Relaxed structures from a DFT study of Sn(NMe2)4 adsorbed on bare C54-TiSi2(001)

They can include metastable forms and reference structures, such as a clean host or a free molecule. Learned potentials proposed many of the starting structures, and made any amorphous part.

A slab (C8H24N4Si64SnTi32), relaxed in r2SCAN+rVV10 with the first 48 atoms held:
133
Lattice="12.5473 0 0 -1.763 12.492 0 0 0 30" pbc="T T F"
Si 4.962 0.254 5
Ti 2.242 0.781 5
Si 12.07 1.307 5
Si 9.447 1.816 5
Ti 6.727 2.342 5
Si 4.008 2.869 5
Si 1.384 3.377 5
Ti 11.212 3.904 5
Si 8.493 4.43 5
Si 5.869 4.939 5
Ti 3.15 5.465 5
Si 0.43 5.992 5
Si 10.354 6.5 5
Ti 7.635 7.027 5
Si 4.915 7.553 5
Si 2.292 8.062 5
Ti -0.428 8.588 5
Si 9.4 9.115 5
Si 6.776 9.623 5
Ti 4.057 10.15 5
Si 1.337 10.676 5
Si -1.286 11.184 5
Ti 8.542 11.711 5
Si 5.822 12.238 5
Ti 0 0 7.127
Si 9.828 0.527 7.127
Si 7.204 1.035 7.127
Ti 4.485 1.562 7.127
Si 1.765 2.088 7.127
Si 11.689 2.596 7.127
Ti 8.97 3.123 7.127
Si 6.25 3.65 7.127
Si 3.627 4.158 7.127
Ti 0.907 4.684 7.127
Si 10.735 5.211 7.127
Si 8.112 5.719 7.127
Ti 5.392 6.246 7.127
Si 2.673 6.773 7.127
Si 0.049 7.281 7.127
Ti 9.877 7.808 7.127
Si 7.157 8.334 7.127
Si 4.534 8.842 7.127
Ti 1.815 9.369 7.127
Si -0.905 9.896 7.127
Si 9.019 10.404 7.127
Ti 6.299 10.931 7.127
Si 3.58 11.457 7.127
Si 0.956 11.965 7.127
Ti 6.287 0.004 9.242
Si 9.889 4.18 9.24
Si 4.473 5.189 9.24
Ti 8.074 9.365 9.242
Si 2.71 10.453 9.246
Si 9.888 11.409 9.247
Si 3.537 0.571 9.266
Si 0.917 1.068 9.295
Ti 10.759 1.554 9.346
Si 8.072 2.047 9.253
Si 5.428 2.537 9.282
Ti 2.691 3.128 9.268
Ti -0.876 6.242 9.268
Si 8.934 6.832 9.282
Si 6.29 7.322 9.253
Ti 3.603 7.815 9.346
Si 0.898 8.301 9.295
Si 10.824 8.798 9.266
Si 5.352 9.947 9.277
Ti 0.026 10.931 9.298
Si 7.247 11.915 9.277
Si -0.027 3.665 9.372
Ti 7.181 4.685 9.353
Si 1.842 5.704 9.371
Si 10.182 3.061 11.341
Si 4.179 6.308 11.341
Ti 8.589 0.71 11.37
Si 3.302 1.857 11.368
Si 7.694 3.119 11.407
Ti 5.115 3.907 11.363
Ti 9.247 5.463 11.363
Si 6.668 6.251 11.407
Si 11.06 7.512 11.368
Ti 5.773 8.659 11.37
Si 3.119 9.378 11.355
Si 0.567 9.539 11.376
Ti 10.396 10.09 11.391
Ti 2.202 11.771 11.391
Si -0.516 12.323 11.377
Si 9.479 12.484 11.356
Si 5.867 1.2 11.465
Si 2.48 4.325 11.506
Si -0.666 5.044 11.507
Si 8.494 8.169 11.464
Si 7.69 10.544 11.466
Si 4.909 11.318 11.466
Ti 0.484 2.339 11.609
Ti 1.331 7.032 11.609
N 0.309 2.259 13.663
N 1.507 7.115 13.661
Sn 0.906 4.686 13.785
H 3.672 3.283 13.887
H 10.692 6.094 13.892
H 3.537 6.568 13.949
H 11.14 1.055 13.968
H 2.285 1.586 14.025
H 10.826 2.805 13.951
H -0.468 7.791 14.023
H 3.224 8.318 13.967
C 11.54 2.039 14.261
C 2.823 7.334 14.259
H 1.016 0.424 14.424
C 1.284 1.49 14.441
C 0.533 7.886 14.439
H 0.802 8.952 14.423
C 3.678 3.753 14.876
H 4.499 4.496 14.89
H 9.864 4.88 14.891
C 10.686 5.622 14.879
N 2.403 4.343 15.182
N -0.587 5.032 15.185
H 11.6 2.055 15.353
H 2.763 7.318 15.351
H 1.311 1.829 15.483
H 0.505 7.546 15.481
H 3.945 2.969 15.602
H 10.418 6.405 15.607
C 11.92 4.348 16.458
C 2.443 5.026 16.456
H 0.244 3.708 16.595
H 11.02 3.722 16.553
H 1.572 5.666 16.594
H 3.344 5.652 16.552
H 2.467 4.309 17.293
H -0.65 5.064 17.296

A slab (C8H24N4Si64SnTi32), relaxed in r2SCAN+rVV10 with the first 48 atoms held:
133
Lattice="12.5473 0 0 -1.763 12.492 0 0 0 30" pbc="T T F"
Si 4.962 0.254 5
Ti 2.242 0.781 5
Si 12.07 1.307 5
Si 9.447 1.816 5
Ti 6.727 2.342 5
Si 4.008 2.869 5
Si 1.384 3.377 5
Ti 11.212 3.904 5
Si 8.493 4.43 5
Si 5.869 4.939 5
Ti 3.15 5.465 5
Si 0.43 5.992 5
Si 10.354 6.5 5
Ti 7.635 7.027 5
Si 4.915 7.553 5
Si 2.292 8.062 5
Ti -0.428 8.588 5
Si 9.4 9.115 5
Si 6.776 9.623 5
Ti 4.057 10.15 5
Si 1.337 10.676 5
Si -1.286 11.184 5
Ti 8.542 11.711 5
Si 5.822 12.238 5
Ti 0 0 7.127
Si 9.828 0.527 7.127
Si 7.204 1.035 7.127
Ti 4.485 1.562 7.127
Si 1.765 2.088 7.127
Si 11.689 2.596 7.127
Ti 8.97 3.123 7.127
Si 6.25 3.65 7.127
Si 3.627 4.158 7.127
Ti 0.907 4.684 7.127
Si 10.735 5.211 7.127
Si 8.112 5.719 7.127
Ti 5.392 6.246 7.127
Si 2.673 6.773 7.127
Si 0.049 7.281 7.127
Ti 9.877 7.808 7.127
Si 7.157 8.334 7.127
Si 4.534 8.842 7.127
Ti 1.815 9.369 7.127
Si -0.905 9.896 7.127
Si 9.019 10.404 7.127
Ti 6.299 10.931 7.127
Si 3.58 11.457 7.127
Si 0.956 11.965 7.127
Si 3.555 0.485 9.248
Si 10.786 8.89 9.234
Ti 8.064 9.397 9.231
Ti 0.029 10.924 9.241
Ti 4.538 12.463 9.241
Si 0.915 1.028 9.309
Si 7.988 2.074 9.261
Ti 2.724 3.101 9.309
Si -0.031 3.588 9.348
Si 9.961 4.238 9.283
Si 4.484 5.211 9.269
Si 1.833 5.748 9.251
Ti -0.874 6.267 9.31
Si 8.935 6.81 9.338
Si 6.333 7.28 9.257
Ti 3.602 7.816 9.26
Si 0.878 8.356 9.29
Si 5.351 9.895 9.272
Si 2.756 10.395 9.263
Si 9.837 11.496 9.261
Si 7.242 11.947 9.285
Ti 10.693 1.629 9.361
Si 5.458 2.543 9.351
Ti 7.206 4.656 9.365
Si 8.939 3.199 11.214
Si 11.312 0.196 11.343
Si 3.249 1.623 11.347
Si 2.248 4.596 11.319
Si 11.152 7.75 11.287
Ti 8.442 0.676 11.404
Si 5.738 1.054 11.446
Ti 4.894 3.913 11.403
Si -0.299 4.852 11.374
Si 6.639 6.109 11.361
Si 4.08 6.456 11.365
Si 8.489 8.249 11.44
Ti 5.801 8.581 11.403
Si 3.089 9.158 11.369
Si 0.449 9.599 11.395
Ti 10.341 10.2 11.391
Si 7.613 10.63 11.433
Si 4.918 11.127 11.395
Ti 2.204 11.639 11.414
Si -0.424 12.212 11.382
Ti 1.366 7.032 11.452
Ti 0.654 2.316 11.629
Ti 9.49 5.743 11.708
Si 6.948 2.739 12.562
H 0.176 7.122 13.214
H 1.86 6.455 13.52
H 9.159 1.27 13.581
N 0.698 2.203 13.639
N 9.454 6.127 13.667
H 7.865 4.744 13.847
H 2.27 3.589 13.935
Sn 11.364 4.146 13.867
H 11.673 0.828 13.97
C 0.854 6.68 13.987
H 10.855 7.676 13.988
H 7.864 0.176 14.2
N 7.409 2.262 14.174
C 8.335 1.167 14.319
C 0.062 1.15 14.426
H 2.632 1.927 14.45
C 1.846 2.696 14.397
C 8.322 5.566 14.395
H 0.722 0.274 14.504
C 9.997 7.21 14.468
N 0.234 5.568 14.615
H 7.557 6.339 14.562
H 9.231 7.987 14.615
H 1.049 7.504 14.687
H 6.005 3.442 15.161
H 8.838 1.19 15.293
H -0.158 1.501 15.444
C 6.627 2.565 15.352
H 1.556 2.949 15.425
H 8.635 5.173 15.374
H 10.308 6.851 15.459
H 5.962 1.738 15.638
C 0.566 5.474 16.021
H 7.28 2.784 16.206
H 1.638 5.287 16.192
H 0.016 4.65 16.484
H 0.306 6.394 16.57

A slab (C8H24N4Si64SnTi32), relaxed in rev-vdW-DF2 with the first 48 atoms held:
133
Lattice="12.6175 0 0 -1.7729 12.5619 0 0 0 30.168" pbc="T T F"
Si 4.99 0.255 5.028
Ti 2.255 0.785 5.028
Si 12.138 1.314 5.028
Si 9.5 1.826 5.028
Ti 6.765 2.355 5.028
Si 4.03 2.885 5.028
Si 1.392 3.396 5.028
Ti 11.275 3.926 5.028
Si 8.541 4.455 5.028
Si 5.902 4.967 5.028
Ti 3.168 5.496 5.028
Si 0.432 6.026 5.028
Si 10.412 6.536 5.028
Ti 7.678 7.066 5.028
Si 4.942 7.595 5.028
Si 2.305 8.107 5.028
Ti -0.43 8.636 5.028
Si 9.453 9.166 5.028
Si 6.814 9.677 5.028
Ti 4.08 10.207 5.028
Si 1.344 10.736 5.028
Si -1.293 11.247 5.028
Ti 8.59 11.777 5.028
Si 5.855 12.306 5.028
Ti 0 0 7.167
Si 9.883 0.53 7.167
Si 7.244 1.041 7.167
Ti 4.51 1.571 7.167
Si 1.775 2.1 7.167
Si 11.755 2.611 7.167
Ti 9.02 3.141 7.167
Si 6.285 3.67 7.167
Si 3.647 4.181 7.167
Ti 0.912 4.71 7.167
Si 10.795 5.24 7.167
Si 8.157 5.751 7.167
Ti 5.422 6.281 7.167
Si 2.688 6.811 7.167
Si 0.049 7.322 7.167
Ti 9.932 7.852 7.167
Si 7.197 8.381 7.167
Si 4.559 8.892 7.167
Ti 1.825 9.421 7.167
Si -0.91 9.951 7.167
Si 9.069 10.462 7.167
Ti 6.334 10.992 7.167
Si 3.6 11.521 7.167
Si 0.961 12.032 7.167
Ti 6.325 0.003 9.298
Si 3.567 0.562 9.317
Si 8.117 2.068 9.304
Si 5.452 2.554 9.328
Ti 2.712 3.141 9.321
Si 9.94 4.196 9.294
Si 4.502 5.226 9.294
Ti -0.888 6.281 9.321
Si 8.991 6.868 9.328
Si 6.325 7.353 9.304
Si 10.876 8.86 9.317
Ti 8.117 9.418 9.298
Si 5.388 9.998 9.325
Si 2.725 10.502 9.299
Ti 0.026 10.992 9.326
Si 9.945 11.481 9.299
Si 7.282 11.986 9.325
Si 0.924 1.057 9.359
Ti 10.818 1.567 9.388
Si -0.011 3.671 9.416
Ti 7.221 4.711 9.398
Si 1.836 5.75 9.416
Ti 3.624 7.855 9.389
Si 0.901 8.364 9.359
Si 11.31 0.026 11.415
Ti 8.63 0.729 11.422
Si 3.292 1.834 11.429
Si 10.232 3.058 11.417
Ti 5.116 3.923 11.412
Ti 9.327 5.499 11.411
Si 4.21 6.363 11.417
Si 11.152 7.589 11.428
Ti 5.813 8.693 11.422
Si 3.132 9.395 11.415
Si 5.885 1.219 11.527
Si 7.72 3.162 11.469
Si 2.465 4.39 11.537
Si -0.639 5.029 11.534
Si 6.723 6.259 11.47
Si 8.558 8.202 11.527
Si 0.542 9.644 11.453
Ti 10.439 10.165 11.452
Si 7.698 10.625 11.523
Si 4.972 11.358 11.523
Ti 2.23 11.819 11.452
Si -0.49 12.339 11.452
Ti 0.506 2.336 11.678
Ti 1.319 7.086 11.679
N 0.355 2.13 13.706
N 1.469 7.292 13.706
Sn 0.909 4.709 13.824
H 3.698 3.406 13.886
H 10.742 6.023 13.877
H 10.912 2.603 13.971
H 3.529 6.816 13.969
H 11.315 0.864 14.112
H 2.375 1.58 14.067
H -0.55 7.845 14.067
H 3.128 8.555 14.117
C 11.671 1.893 14.335
C 2.771 7.525 14.335
H 1.168 0.351 14.515
C 1.376 1.441 14.499
C 0.449 7.981 14.499
H 0.66 9.071 14.519
C 3.713 3.859 14.894
H 4.52 4.629 14.911
H 9.912 4.799 14.894
C 10.721 5.567 14.883
N 2.424 4.404 15.236
N -0.61 5.018 15.231
H 11.736 1.988 15.431
H 2.706 7.426 15.431
H 1.392 1.811 15.54
H 0.432 7.609 15.54
H 4.018 3.057 15.6
H 10.414 6.367 15.591
C 11.968 4.34 16.511
C 2.455 5.079 16.518
H 11.082 3.676 16.597
H 3.339 5.744 16.61
H 0.248 3.73 16.673
H 1.556 5.689 16.676
H 11.899 5.068 17.349
H 2.519 4.351 17.354

A slab (C8H24N4Si64SnTi32), relaxed in vdW-DF2 with the first 48 atoms held:
133
Lattice="12.8861 0 0 -1.8106 12.8293 0 0 0 30.81" pbc="T T F"
Si 5.096 0.261 5.135
Ti 2.303 0.802 5.135
Si 12.396 1.342 5.135
Si 9.702 1.865 5.135
Ti 6.909 2.405 5.135
Si 4.116 2.946 5.135
Si 1.421 3.468 5.135
Ti 11.515 4.009 5.135
Si 8.722 4.55 5.135
Si 6.028 5.072 5.135
Ti 3.235 5.613 5.135
Si 0.442 6.154 5.135
Si 10.634 6.676 5.135
Ti 7.841 7.217 5.135
Si 5.048 7.757 5.135
Si 2.354 8.28 5.135
Ti -0.44 8.82 5.135
Si 9.654 9.361 5.135
Si 6.959 9.883 5.135
Ti 4.166 10.424 5.135
Si 1.373 10.964 5.135
Si -1.321 11.486 5.135
Ti 8.773 12.027 5.135
Si 5.979 12.568 5.135
Ti 0 0 7.319
Si 10.093 0.541 7.319
Si 7.399 1.063 7.319
Ti 4.606 1.604 7.319
Si 1.813 2.144 7.319
Si 12.005 2.666 7.319
Ti 9.212 3.207 7.319
Si 6.419 3.749 7.319
Si 3.725 4.27 7.319
Ti 0.931 4.811 7.319
Si 11.025 5.352 7.319
Si 8.331 5.873 7.319
Ti 5.538 6.415 7.319
Si 2.745 6.956 7.319
Si 0.05 7.478 7.319
Ti 10.144 8.019 7.319
Si 7.35 8.559 7.319
Si 4.656 9.081 7.319
Ti 1.864 9.622 7.319
Si -0.929 10.163 7.319
Si 9.262 10.685 7.319
Ti 6.469 11.226 7.319
Si 3.677 11.766 7.319
Si 0.982 12.288 7.319
Si 3.554 0.633 9.479
Ti 11.055 1.592 9.516
Si 8.3 2.158 9.513
Si 5.574 2.6 9.496
Si 0.171 3.601 9.496
Si 10.045 4.32 9.458
Si 4.714 5.308 9.451
Si 1.686 6.011 9.495
Ti 11.959 6.378 9.541
Si 9.172 7.018 9.507
Si 6.465 7.453 9.522
Ti 3.698 8.024 9.519
Si 11.184 8.996 9.477
Si 5.639 10.127 9.476
Si 2.685 10.762 9.457
Ti 0.027 11.226 9.461
Si 10.259 11.691 9.455
Si 7.293 12.313 9.476
Ti 2.79 3.253 9.557
Ti 7.376 4.81 9.605
Si 0.95 8.617 9.647
Ti 8.305 9.641 9.573
Ti 4.635 12.809 9.572
Si 0.918 1.007 9.66
Si 11.474 3.726 11.293
Si 3.265 5.848 11.277
Si 3.972 10.109 11.376
Si 8.943 12.313 11.358
Ti 8.542 0.731 11.621
Ti 5.141 3.972 11.633
Ti 6.204 8.892 11.624
Ti 10.671 10.323 11.619
Ti 2.267 12.131 11.617
Si 5.873 1.479 11.701
Si 3.399 1.785 11.69
Si 8.18 3.3 11.677
Ti 9.627 5.646 11.669
Si 6.545 6.317 11.681
Si 11.372 7.849 11.677
Si 8.875 8.137 11.707
Si 0.618 10.087 11.772
Si -0.561 12.354 11.785
Ti 0.602 2.208 12.044
Ti 1.289 7.411 12.024
Si -0.67 5.778 12.371
Si 2.577 3.838 12.467
Si 8.205 10.263 12.574
Si 4.737 12.172 12.557
H 10.884 1.776 13.61
H 3.948 7.534 13.628
N 0.098 1.812 13.909
H 5.652 3.941 13.935
N 1.851 7.741 13.884
C 11.62 1.504 14.368
C 3.227 7.82 14.395
Sn 9.013 5.034 14.523
H 11.509 0.429 14.584
H -0.131 8.007 14.605
H 2.078 1.776 14.678
H 3.465 8.843 14.729
H 7.047 1.954 14.788
H 5.903 5.498 14.777
C 5.977 4.418 14.909
C 1.063 1.533 14.988
C 0.898 8.083 14.955
H 11.991 5.325 15.165
H 1.033 0.468 15.267
H 11.382 2.059 15.286
N 7.302 4.015 15.326
H 3.361 7.148 15.257
H 1.064 9.113 15.305
C 7.372 2.577 15.637
H 5.211 4.102 15.631
H 1.022 7.409 15.816
H 0.824 2.122 15.885
H 8.392 2.285 15.892
C 11.689 4.944 16.142
N 10.256 4.628 16.161
H 12.297 4.052 16.353
H 6.724 2.331 16.491
H 11.939 5.7 16.901
H 8.726 4.069 17.506
C 9.812 4.126 17.466
H 10.225 3.126 17.675
H 10.153 4.793 18.27

A slab (C8H24N4Si64SnTi32), relaxed in optB88-vdW with the first 48 atoms held:
133
Lattice="12.6778 0 0 -1.7814 12.6219 0 0 0 30.312" pbc="T T F"
Si 5.014 0.257 5.052
Ti 2.265 0.789 5.052
Si 12.195 1.321 5.052
Si 9.545 1.835 5.052
Ti 6.797 2.366 5.052
Si 4.05 2.899 5.052
Si 1.398 3.412 5.052
Ti 11.329 3.945 5.052
Si 8.581 4.476 5.052
Si 5.93 4.99 5.052
Ti 3.183 5.522 5.052
Si 0.434 6.054 5.052
Si 10.462 6.568 5.052
Ti 7.714 7.1 5.052
Si 4.966 7.632 5.052
Si 2.316 8.146 5.052
Ti -0.433 8.677 5.052
Si 9.498 9.21 5.052
Si 6.847 9.723 5.052
Ti 4.099 10.256 5.052
Si 1.351 10.787 5.052
Si -1.299 11.3 5.052
Ti 8.631 11.833 5.052
Si 5.883 12.365 5.052
Ti 0 0 7.201
Si 9.93 0.532 7.201
Si 7.279 1.046 7.201
Ti 4.532 1.578 7.201
Si 1.783 2.11 7.201
Si 11.811 2.623 7.201
Ti 9.063 3.156 7.201
Si 6.315 3.688 7.201
Si 3.665 4.201 7.201
Ti 0.916 4.733 7.201
Si 10.847 5.265 7.201
Si 8.196 5.779 7.201
Ti 5.448 6.311 7.201
Si 2.701 6.843 7.201
Si 0.049 7.357 7.201
Ti 9.98 7.889 7.201
Si 7.231 8.421 7.201
Si 4.581 8.934 7.201
Ti 1.834 9.466 7.201
Si -0.914 9.999 7.201
Si 9.113 10.512 7.201
Ti 6.364 11.045 7.201
Si 3.617 11.576 7.201
Si 0.966 12.089 7.201
Si 3.578 0.56 9.328
Si 5.471 2.586 9.339
Si 9.992 4.208 9.324
Ti 7.255 4.734 9.315
Si 4.518 5.259 9.323
Si 9.041 6.88 9.34
Si 10.931 8.908 9.325
Si 2.65 10.543 9.324
Si 10.077 11.55 9.325
Si 0.869 1.07 9.438
Ti 10.836 1.594 9.402
Si 8.091 2.175 9.351
Ti 2.716 3.161 9.356
Si -0.001 3.659 9.403
Si 1.838 5.802 9.409
Ti -0.882 6.306 9.358
Si 6.42 7.291 9.351
Ti 3.675 7.872 9.403
Si 0.964 8.396 9.438
Si 5.568 9.949 9.363
Ti 0.025 11.045 9.379
Si 7.16 12.14 9.363
Ti 8.176 9.488 9.46
Ti 4.554 12.6 9.46
Si 4.003 10.04 11.229
Si 8.722 12.05 11.231
Si 3.124 1.704 11.418
Si 10.284 3.049 11.433
Ti 5.007 3.912 11.432
Ti 9.51 5.554 11.436
Si 4.228 6.413 11.434
Si 11.39 7.773 11.414
Ti 8.491 0.934 11.474
Si 2.416 4.544 11.488
Si -0.582 4.911 11.477
Ti 6.016 8.534 11.473
Si 0.765 9.677 11.493
Ti 10.527 10.214 11.483
Ti 2.199 11.876 11.484
Si -0.712 12.412 11.494
Si 5.6 1.429 11.555
Si 7.741 3.543 11.552
Si 6.777 5.929 11.552
Si 8.908 8.036 11.554
Ti 0.583 2.437 11.733
Ti 1.246 7.027 11.734
Si 7.947 10.023 12.292
Si 4.78 12.064 12.293
N 0.427 2.132 13.74
N 1.391 7.35 13.735
H 10.779 6.019 13.824
H 3.697 3.475 13.886
Sn 0.895 4.734 13.862
H 3.478 6.968 13.944
H 11.48 0.783 13.989
H 11.017 2.507 13.952
H 3.018 8.693 13.992
H 2.451 1.654 14.17
H -0.632 7.826 14.169
C 11.783 1.802 14.296
C 2.714 7.674 14.292
H 1.279 0.372 14.536
H 0.539 9.11 14.531
C 1.447 1.465 14.556
C 0.373 8.016 14.552
H 9.948 4.722 14.739
H 4.495 4.771 14.827
C 10.716 5.522 14.808
C 3.732 3.966 14.873
N -0.666 5.028 15.216
N 2.424 4.452 15.254
H 11.803 1.829 15.394
H 2.694 7.639 15.391
H 10.332 6.282 15.516
H 1.407 1.808 15.603
H 4.102 3.207 15.589
H 0.415 7.676 15.6
H 11.106 3.603 16.515
C 11.946 4.321 16.484
C 2.46 5.174 16.515
H 3.299 5.893 16.557
H 0.193 3.768 16.677
H 1.531 5.728 16.681
H 11.795 5.028 17.322
H 2.593 4.476 17.363

The free adsorbate (C8H24N4Sn), relaxed in optB88-vdW:
37
C8H24N4Sn
Sn 0 0 0
C 0.225 2.293 1.946
N 0.824 1.012 1.59
C 2.279 1.044 1.676
H 0.62 3.138 1.348
H 0.43 2.522 3.006
H -0.862 2.263 1.811
H 2.707 0.091 1.345
H 2.59 1.211 2.721
H 2.733 1.852 1.068
C 0.729 -2.698 -1.135
N 1.018 -1.787 -0.034
C 1.169 -2.492 1.234
H 0.567 -2.141 -2.065
H -0.164 -3.329 -0.954
H 1.582 -3.379 -1.292
H 2.051 -3.153 1.194
H 1.316 -1.782 2.056
H 0.296 -3.127 1.484
C -0.544 1.931 -2.253
N 0.182 0.711 -1.922
C 1.514 0.688 -2.517
H -0.731 1.974 -3.339
H -1.513 1.955 -1.743
H 0.008 2.852 -1.981
H 1.433 0.675 -3.617
H 2.06 -0.211 -2.208
H 2.126 1.57 -2.245
C -2.47 -0.277 1.709
N -2.024 0.064 0.363
C -2.902 -0.49 -0.661
H -1.759 0.092 2.457
H -2.592 -1.367 1.863
H -3.448 0.191 1.911
H -2.515 -0.269 -1.662
H -3.905 -0.04 -0.578
H -3.028 -1.587 -0.578

A slab (C8H24N4Si64SnTi32), relaxed in rev-vdW-DF2 with the first 48 atoms held:
133
Lattice="12.6175 0 0 -1.7729 12.5619 0 0 0 30.168" pbc="T T F"
Si 4.99 0.255 5.028
Ti 2.255 0.785 5.028
Si 12.138 1.314 5.028
Si 9.5 1.826 5.028
Ti 6.765 2.355 5.028
Si 4.03 2.885 5.028
Si 1.392 3.396 5.028
Ti 11.275 3.926 5.028
Si 8.541 4.455 5.028
Si 5.902 4.967 5.028
Ti 3.168 5.496 5.028
Si 0.432 6.026 5.028
Si 10.412 6.536 5.028
Ti 7.678 7.066 5.028
Si 4.942 7.595 5.028
Si 2.305 8.107 5.028
Ti -0.43 8.636 5.028
Si 9.453 9.166 5.028
Si 6.814 9.677 5.028
Ti 4.08 10.207 5.028
Si 1.344 10.736 5.028
Si -1.293 11.247 5.028
Ti 8.59 11.777 5.028
Si 5.855 12.306 5.028
Ti 0 0 7.167
Si 9.883 0.53 7.167
Si 7.244 1.041 7.167
Ti 4.51 1.571 7.167
Si 1.775 2.1 7.167
Si 11.755 2.611 7.167
Ti 9.02 3.141 7.167
Si 6.285 3.67 7.167
Si 3.647 4.181 7.167
Ti 0.912 4.71 7.167
Si 10.795 5.24 7.167
Si 8.157 5.751 7.167
Ti 5.422 6.281 7.167
Si 2.688 6.811 7.167
Si 0.049 7.322 7.167
Ti 9.932 7.852 7.167
Si 7.197 8.381 7.167
Si 4.559 8.892 7.167
Ti 1.825 9.421 7.167
Si -0.91 9.951 7.167
Si 9.069 10.462 7.167
Ti 6.334 10.992 7.167
Si 3.6 11.521 7.167
Si 0.961 12.032 7.167
Si 3.575 0.502 9.302
Si 8.043 2.098 9.318
Ti 2.739 3.118 9.345
Si 10.01 4.258 9.335
Si 4.518 5.234 9.31
Si 1.839 5.766 9.307
Si 6.364 7.31 9.31
Ti 3.624 7.856 9.322
Si 0.897 8.399 9.338
Si 10.836 8.934 9.288
Ti 8.108 9.449 9.284
Si 5.39 9.951 9.322
Si 2.761 10.455 9.311
Ti 0.027 10.986 9.296
Si 9.903 11.564 9.313
Si 7.274 12.015 9.327
Ti 4.563 12.531 9.291
Si 0.916 1.042 9.36
Ti 10.752 1.639 9.408
Si 5.49 2.559 9.4
Si -0.026 3.604 9.397
Ti 7.251 4.68 9.408
Ti -0.876 6.301 9.352
Si 8.995 6.844 9.389
Si 9.04 3.21 11.318
Si 11.35 0.203 11.409
Ti 8.487 0.686 11.442
Si 3.266 1.671 11.419
Ti 4.922 3.936 11.449
Si 2.253 4.582 11.389
Si -0.324 4.883 11.429
Si 6.697 6.125 11.428
Si 4.115 6.466 11.423
Si 11.222 7.778 11.353
Ti 5.836 8.622 11.446
Si 3.096 9.227 11.438
Ti 10.399 10.256 11.438
Si -0.439 12.297 11.442
Si 5.772 1.044 11.511
Ti 1.379 7.057 11.496
Si 8.533 8.297 11.508
Si 0.454 9.636 11.457
Si 7.657 10.707 11.496
Si 4.954 11.182 11.469
Ti 2.202 11.715 11.457
Ti 0.646 2.327 11.691
Ti 9.548 5.774 11.765
Si 6.975 2.762 12.609
H 0.194 7.164 13.259
H 1.89 6.47 13.531
H 9.108 1.228 13.717
N 0.695 2.166 13.704
N 9.492 6.178 13.73
Sn 11.425 4.181 13.94
H 7.903 4.782 13.914
H 11.695 0.822 14.008
H 2.292 3.534 14.016
C 0.888 6.714 14.028
H 10.912 7.726 14.037
N 7.376 2.303 14.255
H 7.811 0.216 14.472
C 0.024 1.123 14.479
C 8.298 1.214 14.487
H 2.633 1.85 14.518
C 1.85 2.636 14.472
C 8.355 5.62 14.459
C 10.043 7.269 14.524
H 0.667 0.222 14.557
H 7.577 6.397 14.611
N 0.268 5.614 14.678
H 1.118 7.545 14.723
H 9.276 8.06 14.661
H 5.918 3.519 15.143
C 6.543 2.647 15.392
H 8.823 1.329 15.454
H -0.198 1.471 15.507
H 1.56 2.883 15.512
H 8.662 5.24 15.455
H 10.349 6.918 15.529
H 5.867 1.819 15.686
C 0.621 5.514 16.082
H 1.698 5.296 16.238
H 7.164 2.904 16.271
H 0.052 4.701 16.561
H 0.394 6.449 16.636
